Relaxed structures: amorphous Hf52La37Al11 oxide

A learned potential made each cell by melting and quenching, and DFT then relaxed it at 0 K.

A cell of the glass, with its volume free (Al4Hf19La14O65), relaxed in r2SCAN+rVV10:
102
Lattice="11.2514 0 0 0 11.2514 0 0 0 11.2514" pbc="T T T"
O 0.788 4.011 0.332
O 8.506 4.889 0.413
La 1.792 1.686 0.453
O 6.305 3.461 0.858
Hf 11.142 9.777 0.921
O 5.801 7.125 1.01
O 1.946 10.647 1.011
O 9.19 2.329 1.297
O 2.636 5.795 1.351
O 3.502 8.577 1.434
O 11.002 0.434 1.463
Hf 5.469 8.988 1.747
O 3.332 2.989 1.847
La 4.757 5.152 1.796
La 9.14 6.905 1.789
O 9.275 9.364 1.823
O 6.881 10.695 1.825
La 5.138 1.446 1.882
Hf 7.905 3.642 2.187
Hf 1.345 4.517 2.208
O 0.703 8.751 2.544
O 11.199 5.847 2.588
O 7.276 5.492 2.704
O 4.414 10.561 2.687
O 0.76 2.618 2.836
Hf 2.436 9.755 2.793
Hf 10.25 1.679 2.858
O 6.882 8.311 3.158
O 6.583 2.594 3.268
Hf 7.944 10.06 3.467
O 9.261 3.273 3.77
O 9.446 0.152 3.914
O 2.27 4.868 4.018
O 2.221 11.241 4.141
Hf 6.875 6.596 4.342
O 9.022 6.952 4.287
La 1.004 7.221 4.322
O 4.924 5.863 4.355
O 3.251 8.822 4.435
O 4.352 1.439 4.518
O 6.335 10.584 4.648
La 2.148 2.219 4.732
Hf 4.301 10.694 4.807
Al 3.47 5.354 5.214
O 7.37 4.959 5.405
O 8.64 9.482 5.421
La 5.906 2.912 5.46
O 11.129 1.504 5.594
O 11.062 8.888 5.643
Hf 10.229 10.841 5.806
La 9.622 4.025 5.937
O 10.99 6.104 5.998
O 3.691 3.843 6.09
Hf 9.439 7.665 6.107
O 2.511 6.434 6.225
O 7.133 7.448 6.212
O 4.472 10.254 6.761
O 8.817 0.368 6.986
La 6.914 10.035 7.019
O 6.17 1.293 7.065
O 1.012 3.742 7.063
O 2.433 1.68 7.299
O 7.399 3.63 7.328
Hf 7.012 5.665 7.367
O 8.975 6.124 7.472
Al 2.79 3.429 7.603
Hf 0.955 5.789 7.578
La 3.659 8.155 7.627
O 0.177 10.919 7.57
Hf 0.395 1.681 7.727
O 5.061 5.847 7.859
O 9.834 2.637 8.007
Hf 7.832 1.821 8.184
O 9.845 8.443 8.229
O 1.263 7.646 8.349
O 5.904 8.441 8.481
La 4.32 0.726 8.581
O 4.193 3.112 8.718
O 2.572 5.024 8.737
Hf 0.409 9.431 8.939
O 2.576 10.066 8.946
Al 4.323 4.826 9.085
O 7.064 0.2 9.206
O 10.9 5.516 9.164
O 7.398 5.81 9.447
Hf 9.269 6.945 9.479
O 0.649 1.865 9.683
O 7.749 2.947 9.874
O 3.748 7.671 10.005
Hf 5.855 7.394 10.203
O 10.352 10.217 10.325
La 10.111 3.456 10.375
O 5.26 5.19 10.51
O 7.884 8.057 10.557
Al 7.015 4.366 10.669
La 1.493 6.493 10.756
O 1.26 8.852 10.789
O 3.85 0.464 10.894
Hf 3.238 9.661 10.868
La 7.972 10.344 10.941
O 5.467 9.44 11.047
O 10.447 7.301 11.092

A cell of the glass, with its volume free (Al4Hf19La14O65), relaxed in r2SCAN+rVV10:
102
Lattice="11.2888 0 0 0 11.2888 0 0 0 11.2888" pbc="T T T"
O 9.604 5.757 0.077
Al 9.588 10.23 0.227
O 4.069 3.884 0.26
O 1.189 4.736 0.326
O 10.36 2.935 0.495
O 3.913 1 0.598
Hf 2.931 5.578 0.644
O 1.615 7.264 0.728
O 2.804 9.74 0.653
Hf 6.502 8.779 0.884
O 7.927 10.199 0.895
Hf 6.728 0.716 1.317
La 1.395 0.166 1.472
O 5.414 10.427 1.531
O 1.733 2.443 1.647
O 10.406 11.001 1.617
Hf 3.874 2.602 1.76
La 10.935 6.019 1.89
O 5.864 2.515 2.002
O 3.789 6.792 2.105
Hf 2.543 8.452 2.162
O 6.67 7.478 2.347
La 9.713 2.058 2.454
O 2.878 4.468 2.646
O 7.792 0.923 2.983
O 9.551 7.628 3.025
O 1.475 9.85 3.242
O 8.512 4.431 3.412
O 1.337 7.145 3.52
O 3.954 9.053 3.533
O 11.088 4.047 3.568
O 0.472 1.365 3.716
O 3.602 2.327 3.809
Hf 1.629 3.192 3.791
La 6.34 4.189 3.764
La 10.578 9.506 3.849
Hf 3.105 6.06 3.933
Hf 7.801 7.87 3.995
O 7.064 9.742 3.997
Al 5.335 9.834 4.243
O 4.796 5.581 4.77
O 5.03 0.157 4.899
O 9.327 2.196 4.978
Hf 9.554 4.265 5.136
O 1.811 4.924 5.128
O 6.978 6.646 5.303
La 7.524 0.551 5.365
O 6.029 2.609 5.473
O 10.075 11.074 5.539
Hf 11.132 1.476 5.625
La 2.663 9.622 5.578
Hf 4.013 1.72 5.74
O 1.879 2.298 5.694
O 2.998 7.263 5.658
O 8.881 8.432 5.711
O 10.205 6.048 5.828
O 0.518 8.725 5.829
Hf 0.831 6.766 5.895
O 5.125 9.059 5.855
Hf 5.066 7.04 6.322
O 7.948 4.491 6.385
O 10.867 3.358 6.592
O 3.117 0.277 6.979
Hf 8.38 6.774 6.985
O 4.177 3.061 7.277
Hf 6.289 3.593 7.359
O 5.329 5.382 7.432
La 1.994 4.102 7.558
La 10.1 9.886 7.635
O 0.077 1.063 7.697
O 1.335 6.356 7.727
O 6.682 7.707 7.686
O 7.736 10.732 7.691
O 6.229 1.57 8.028
Al 10.457 2.554 8.122
O 4.098 7.952 8.061
O 9.741 7.749 8.246
La 5.451 9.864 8.198
O 1.156 9.828 8.432
O 8.801 2.288 8.52
Hf 1.849 0.356 8.795
O 8.253 5.799 8.886
Hf 7.747 0.708 9.33
O 2.322 2.494 9.289
O 11.132 3.624 9.28
O 6.308 3.891 9.414
La 5.744 6.386 9.51
La 2.311 8.097 9.604
O 3.542 10.89 9.601
La 4.634 2.197 9.755
O 9.351 10.913 9.887
O 3.48 6.148 10.14
Hf 9.221 7.258 10.148
O 6.023 0.09 10.362
La 8.645 3.88 10.363
O 0.902 0.813 10.568
O 7.414 7.736 10.707
O 5.01 8.839 10.721
Hf 0.843 2.907 10.901
O 10.242 8.633 11.168
Al 4.333 10.532 11.247
O 7.825 1.751 11.259

A cell of the glass, with its volume free (Al4Hf19La12O62), relaxed in r2SCAN+rVV10:
97
Lattice="10.9199 0 0 0 10.9199 0 0 0 10.9199" pbc="T T T"
La 9.595 8.307 0.047
O 7.963 6.227 0.059
O 4.277 10.334 0.271
O 3.085 7.978 0.364
Hf 1.691 2.558 0.545
O 0.21 4.031 0.637
O 1.199 0.682 0.785
Hf 2.208 9.864 0.771
Hf 6.244 10.591 0.843
Hf 8.905 4.5 0.854
Hf 6.525 7.358 0.908
O 2.641 4.936 1.157
O 0.473 9.088 1.186
O 9.147 2.291 1.257
O 7.046 3.73 1.289
O 4.921 6.246 1.359
O 10.237 6.383 1.502
Al 7.402 1.974 1.86
O 5.572 1.388 2.022
O 7.741 0.118 2.141
O 3.006 2.406 2.067
O 5.865 8.911 2.131
Hf 0.9 5.185 2.236
La 4.905 4.05 2.263
La 10.158 10.873 2.363
O 8.93 8.645 2.532
O 7.307 6.407 2.821
O 2.825 10.077 2.778
O 9.67 4.581 2.92
La 3.867 7.725 2.906
O 1.556 6.854 3.143
Hf 4.011 1.154 3.335
O 0.022 2.002 3.339
Hf 9.199 6.883 3.278
Al 9.456 2.924 3.465
O 7.797 2.43 3.572
O 4.804 5.474 4.076
O 1.396 4.452 4.199
La 7.123 9.719 4.195
O 4.817 2.625 4.383
O 0.34 9.709 4.513
O 2.371 1.24 4.625
O 8.938 0.188 4.688
O 4.5 10.597 4.732
Hf 6.513 6.236 4.814
O 5.449 7.982 4.887
Hf 2.239 10.091 4.863
O 10.308 6.225 5.022
Hf 1.486 6.411 5.131
O 8.218 7.566 5.115
O 2.807 8.072 5.059
Hf 0.927 2.548 5.155
O 9.852 3.222 5.313
O 7.693 4.725 5.367
Al 9.38 4.849 5.697
Al 10.215 10.543 5.69
La 7.628 2.177 6.022
O 6.677 0.059 6.315
O 0.332 0.892 6.299
La 4.187 3.849 6.259
O 2.93 5.808 6.331
Hf 4.232 7.447 6.513
O 5.612 6.019 6.706
O 0.816 7.462 6.824
O 2.762 10.132 6.814
Hf 4.73 10.841 6.8
O 9.611 9.5 6.948
O 1.508 3.284 6.968
Hf 9.544 7.496 6.971
O 3.984 1.684 7.388
O 9.481 5.357 7.362
O 5.177 8.927 7.533
O 6.188 3.396 7.583
O 7.908 7.619 8.055
La 1.738 1.043 8.229
O 8.415 1.4 8.191
La 7.672 10.029 8.395
O 3.449 7.414 8.484
La 7.01 5.498 8.684
Hf 1.46 7.797 8.694
La 0.197 4.405 8.836
O 5.311 10.844 8.916
O 10.428 7.508 8.986
La 5.237 2.34 9.455
Hf 4.349 9.051 9.508
O 2.18 9.621 9.477
O 0.167 2.185 9.607
O 1.714 6.007 9.624
O 8.881 3.889 9.848
O 4.878 4.705 9.816
O 2.874 2.452 9.932
Hf 9.128 1.661 10.036
O 5.392 7.38 10.091
O 9.443 10.629 10.246
Hf 3.617 6.078 10.54
O 7.076 1.283 10.76
O 7.166 9.088 10.756

A cell of the glass, with its volume free (Al4Hf19La14O65), relaxed in r2SCAN+rVV10:
102
Lattice="11.3305 0 0 0 11.3305 0 0 0 11.3305" pbc="T T T"
O 0.644 3.988 0.061
O 4.941 1.487 0.195
Hf 8.597 1.581 0.173
Hf 2.175 5.4 0.29
Hf 0.18 2.078 0.37
O 3.13 7.216 0.567
O 10.277 0.212 0.747
O 3.472 4.065 0.782
Hf 10.291 4.998 0.797
La 5.694 3.663 0.882
Hf 4.925 8.506 0.928
O 9.418 6.769 0.972
O 6.351 10.116 1.025
O 9.745 3.022 1.191
La 8.538 8.798 1.154
O 0.621 6.321 1.275
La 3.157 1.107 1.693
O 6.481 7.489 1.744
Hf 1.804 8.432 1.682
O 7.446 1.49 1.848
O 10.9 8.831 1.97
O 0.833 1.721 2.208
O 1.797 10.39 2.293
Al 6.707 11.273 2.363
O 7.163 4.698 2.451
O 3.725 8.744 2.48
O 10.163 5.037 2.884
Hf 10.699 6.991 2.947
La 10.942 10.945 2.988
O 5.118 0.14 3.054
O 4.748 2.955 3.079
Hf 6.96 6.467 3.37
O 8.754 7.594 3.407
O 7.961 10.58 3.396
La 8.621 3.22 3.491
O 1.37 7.555 3.471
O 1.958 4.181 3.68
O 2.931 1.181 4.109
O 9.864 1.314 4.143
O 5.04 5.826 4.051
Hf 3.775 4.311 4.272
La 3.222 10.102 4.362
Hf 5.019 1.527 4.58
La 0.903 2.455 4.643
O 7.055 1.74 4.947
O 6.403 7.702 4.918
O 10.894 6.723 5.036
O 9.957 10.117 5.092
Hf 8.445 0.26 5.203
O 8.261 5.553 5.26
O 10.256 3.588 5.372
Al 10.037 5.289 5.525
O 3.434 8.136 5.546
Hf 1.561 7.359 5.564
O 1.157 9.352 5.643
La 8.483 8.308 5.708
O 4.4 3.086 5.781
O 4.711 11.307 5.844
O 2.969 5.591 5.884
Hf 4.862 6.819 5.96
O 1.067 0.816 6.53
O 7.348 10.381 6.528
Hf 11.233 10.482 6.716
O 9.57 0.622 6.993
O 6.141 5.456 6.988
Al 7.958 5.4 7.086
O 9.85 5.445 7.271
O 5.525 8.244 7.32
O 1.02 3.671 7.402
O 1.187 6.946 7.507
O 10.011 8.93 7.515
Hf 5.34 10.258 7.45
La 10.286 2.88 7.81
La 5.531 3.17 7.948
Hf 2.379 5.051 7.913
O 7.978 3.836 8.044
O 3.404 10.147 8.126
O 4.058 6.367 8.161
O 7.956 6.899 8.177
La 2.476 0.97 8.428
O 5.16 0.805 8.639
O 3.442 3.437 8.59
La 8.547 10.505 8.701
O 0.453 10.643 8.729
Hf 5.973 6.815 8.828
La 10.439 7.06 8.89
O 6.379 9.845 9.149
La 2.976 8.252 9.418
O 1.835 5.85 9.726
Al 7.931 4.38 9.754
O 6.321 5.087 9.853
O 10.167 1.79 10.04
O 9.489 5.026 10.198
O 5.21 7.693 10.398
O 9.785 9.259 10.357
Hf 5.585 11.21 10.529
O 7.63 0.174 10.576
O 7.491 2.981 10.675
Hf 0.094 10.421 10.652
O 1.496 0.813 10.824
O 1.266 8.917 11.009
O 4.044 10.027 11.111

A cell of the glass, with its volume free (Al4Hf19La14O65), relaxed in r2SCAN+rVV10:
102
Lattice="11.366 0 0 0 11.366 0 0 0 11.366" pbc="T T T"
O 9.728 7.422 0.115
O 8.074 1.57 0.317
La 7.492 6.499 0.296
O 2.709 0.003 0.365
O 5.607 4.786 0.414
Hf 7.013 11.252 0.358
Al 2.729 7.309 0.63
La 1.244 4.004 0.749
O 3.271 2.737 0.797
O 5.417 9.81 0.938
O 1.155 6.91 1.436
O 10.68 4.818 1.727
O 8.045 10.274 1.746
La 9.239 3.043 1.815
Hf 10.465 6.89 1.848
O 2.545 9.047 1.836
Hf 3.769 10.647 1.92
La 0.338 10.646 2.017
O 6.441 2.786 2.08
O 3.604 6.726 2.093
La 4.368 4.24 2.32
O 6.34 7.579 2.492
O 10.616 1.235 2.561
O 8.642 6.479 2.594
O 10.587 8.78 2.636
O 5.549 0.035 2.932
Hf 6.622 9.544 2.876
O 2.067 3.684 3.078
O 2.514 0.227 3.305
Al 4.744 7.236 3.329
Al 5.943 1.696 3.401
Hf 1.831 7.567 3.353
O 4.474 2.51 3.939
O 5.499 5.698 3.908
O 4.753 8.986 3.959
O 0.216 6.664 4.084
Hf 7.455 6.607 4.217
O 1.244 9.278 4.184
Al 10.487 1.369 4.289
Hf 2.529 2.253 4.384
O 7.716 9.037 4.469
O 7.215 1.539 4.573
O 9.826 2.949 4.621
O 8.01 4.761 4.631
O 3.316 7.047 4.68
O 0.725 1.272 5.018
La 10.167 8.922 5.038
O 9.705 0.01 5.073
Hf 1.806 10.811 5.322
La 10.595 5.04 5.509
Hf 7.958 3.062 5.7
O 9.058 6.908 5.696
O 3.181 0.85 5.877
O 6.091 7.119 5.944
O 2.462 3.518 5.999
La 4.333 5.173 6.145
Hf 4.456 8.435 6.054
La 7.358 10.986 6.172
O 6.078 3.532 6.327
O 0.304 10.335 6.508
O 3.002 9.764 6.566
O 8.694 1.588 6.986
Hf 10.351 0.341 7.164
O 8.889 4.318 7.224
O 5.479 9.727 7.223
O 5.773 0.926 7.323
O 9.146 10.02 7.341
Hf 3.994 0.021 7.539
O 3.743 7.208 7.464
La 7.593 6.287 7.605
O 0.571 4.963 7.658
Hf 1.783 3.32 7.917
O 0.035 2.106 8.008
Hf 5.553 2.771 8.137
O 3.632 1.937 8.324
O 5.741 4.972 8.379
O 3.142 4.725 8.452
La 1.796 6.777 8.703
O 1.676 0.152 8.877
O 9.954 0.406 9.2
La 9.201 2.983 9.173
O 0.648 8.706 9.196
O 7.065 2.428 9.328
O 7.916 7.611 9.359
O 3.933 10.737 9.483
La 5.507 8.99 9.656
La 9.591 9.258 9.717
Hf 0.263 1.164 9.984
O 1.774 2.672 9.981
Hf 4.52 5.235 10.038
O 4.809 3.198 10.07
Hf 1.95 9.983 10.111
O 7.428 10.253 10.137
O 5.461 6.921 10.434
Hf 3.538 1.591 10.561
O 3.025 8.314 10.553
O 2.715 5.767 10.945
O 0.25 10.719 11.059
O 10.789 2.58 11.175
O 8.152 4.239 11.156
Hf 6.507 2.949 11.33
O 5.396 1.087 11.355

A cell of the glass, with its volume free (Al4Hf19La14O65), relaxed in r2SCAN+rVV10:
102
Lattice="11.2901 0 0 0 11.2901 0 0 0 11.2901" pbc="T T T"
La 5.825 0.462 0.04
O 3.807 10.466 0.111
O 2.283 7.909 0.361
La 7.111 7.876 0.466
O 1.064 10.64 0.535
O 4.365 2.434 0.586
O 6.032 5.488 0.585
O 9.043 6.507 0.608
O 9.378 9.224 0.589
O 7.115 2.328 0.775
O 1.777 2.148 1.211
O 3.325 5.243 1.294
O 4.767 7.907 1.287
O 10.142 4.219 1.495
O 9.962 0.483 1.583
Hf 3.223 9.253 1.591
O 7.096 10.314 1.699
Al 3.505 1.862 2.047
La 1.12 4.418 2.237
Hf 4.934 6.115 2.162
Hf 0.73 0.392 2.406
La 8.822 2.406 2.362
Hf 9.119 9.951 2.404
O 2.865 0.188 2.481
Hf 9.229 5.941 2.495
O 5.171 1.172 2.717
O 6.807 6.682 2.911
O 7.995 4.376 2.973
O 11.155 6.301 2.971
O 9.095 8.032 3.148
O 10.91 10.114 3.188
O 2.091 9.204 3.252
O 0.227 2.265 3.356
O 4.628 9.58 3.352
Hf 6.2 10.934 3.443
O 3.13 2.894 3.534
O 5.191 4.742 3.787
O 3.724 6.878 3.809
Al 6.958 5.23 4.082
O 7.512 1.273 4.223
La 0.292 8.197 4.339
O 7.905 10.092 4.323
O 1.29 0.284 4.491
Hf 3.167 10.828 4.499
Al 4.411 8.274 4.635
Hf 1.601 2.287 4.891
La 5.433 2.475 4.865
O 1.671 4.617 4.877
O 8.354 6.098 4.86
Hf 3.558 5.189 5.012
Hf 8.019 8.087 5.029
O 5.352 11.246 5.274
O 5.988 8.078 5.353
O 6.921 4.183 5.542
O 3.302 9.19 5.697
O 3.222 1.242 5.755
O 9.727 8.81 5.803
Hf 7.838 0.276 6.053
O 0.534 2.651 6.516
O 4.018 3.892 6.549
O 3.784 6.5 6.515
O 0.585 7.577 6.714
Hf 8.021 5.183 6.869
O 9.93 5.861 6.876
O 6.726 1.657 6.992
O 7.991 7.425 7.134
O 9.3 0.829 7.248
La 0.658 5.041 7.176
O 7.069 10.164 7.299
Hf 10.007 7.82 7.616
La 4.577 0.661 7.706
O 8.926 3.53 7.672
La 5.802 8.049 7.809
La 2.452 8.179 7.836
O 6.239 5.609 7.879
Hf 10.796 1.986 8.112
Hf 4.306 5.19 8.136
O 3.66 10.018 8.589
Hf 7.75 2.207 8.818
O 2.295 5.669 8.751
O 9.484 9.39 8.885
Al 7.855 10.004 8.881
O 0.302 3.613 9.035
O 0.644 0.731 9.196
O 10.479 6.692 9.301
O 4.255 7.038 9.322
O 3.197 1.153 9.45
O 1.064 9.187 9.419
O 5.818 2.09 9.513
O 7.742 0.239 9.72
O 9.585 2.077 9.828
O 6.787 8.925 9.761
O 7.559 3.979 9.884
O 4.172 4.387 9.998
Hf 2.271 10.724 10.034
La 2.239 2.931 10.386
La 9.832 4.597 10.399
La 10.171 11.159 10.568
Hf 2.936 6.174 10.801
Hf 5.914 3.651 11.048
La 11.213 7.833 11.123
O 1.077 5.436 11.213
